Computed properties of Sr3SiS (P3m1)

Sr3SiS was modelled from Sr3SiSe (P3m1; itself a randomly generated crystal) by replacing Se by S.

Method
Structure relaxed by PBEsol in the program VASP. Also run on that structure: r2SCAN+rVV10+SOC (our DFT code). Relaxed separately: the machine-learned potential PET-OMAD-S.

Computing times, on virtual CPUs of a shared Intel Xeon (Granite Rapids) server
Method | k-points | One run
PBEsol (VASP) | 9×9×5 | not given
r2SCAN+rVV10+SOC (our DFT code) | 9×9×5 | 5.2 min on 1 CPU
PET-OMAD-S | n/a | under 1 s on 1 CPU
One run is the wall time to compute the 5-atom cell from scratch, at fixed geometry with those k-points, plus any analysis of its bands, orbitals and charges, which differs between methods.

A machine-learned potential finds that this structure, once disturbed, distorts and gains at least 167 meV per atom. The formation energy's elemental references include the S8 molecule.

Properties
Method | Band gap (eV) | Formation energy (eV/atom) | Volume per atom (Å³)
PBEsol | 0.51 | −0.757 | 33.24
r2SCAN+rVV10+SOC | 0.86 | n/a | n/a
PET-OMAD-S | n/a | −0.770 | 32.96

In PBEsol the gap is indirect; the valence edge is mainly Si p and Sr d; the conduction edge is mainly Sr s, Si s and S s.

Stability
At 0 K, PET-OMAD-S finds it unstable against strain.

Structure
The crystal is trigonal, P3m1 (No. 156), with a = 4.836 Å, c = 8.207 Å. Its sites are Si 1a (0, 0, 0.403); S 1b (1/3, 2/3, 0.885); Sr 1c (2/3, 1/3, 0.199), 1b (1/3, 2/3, 0.511), 1c (2/3, 1/3, 0.754).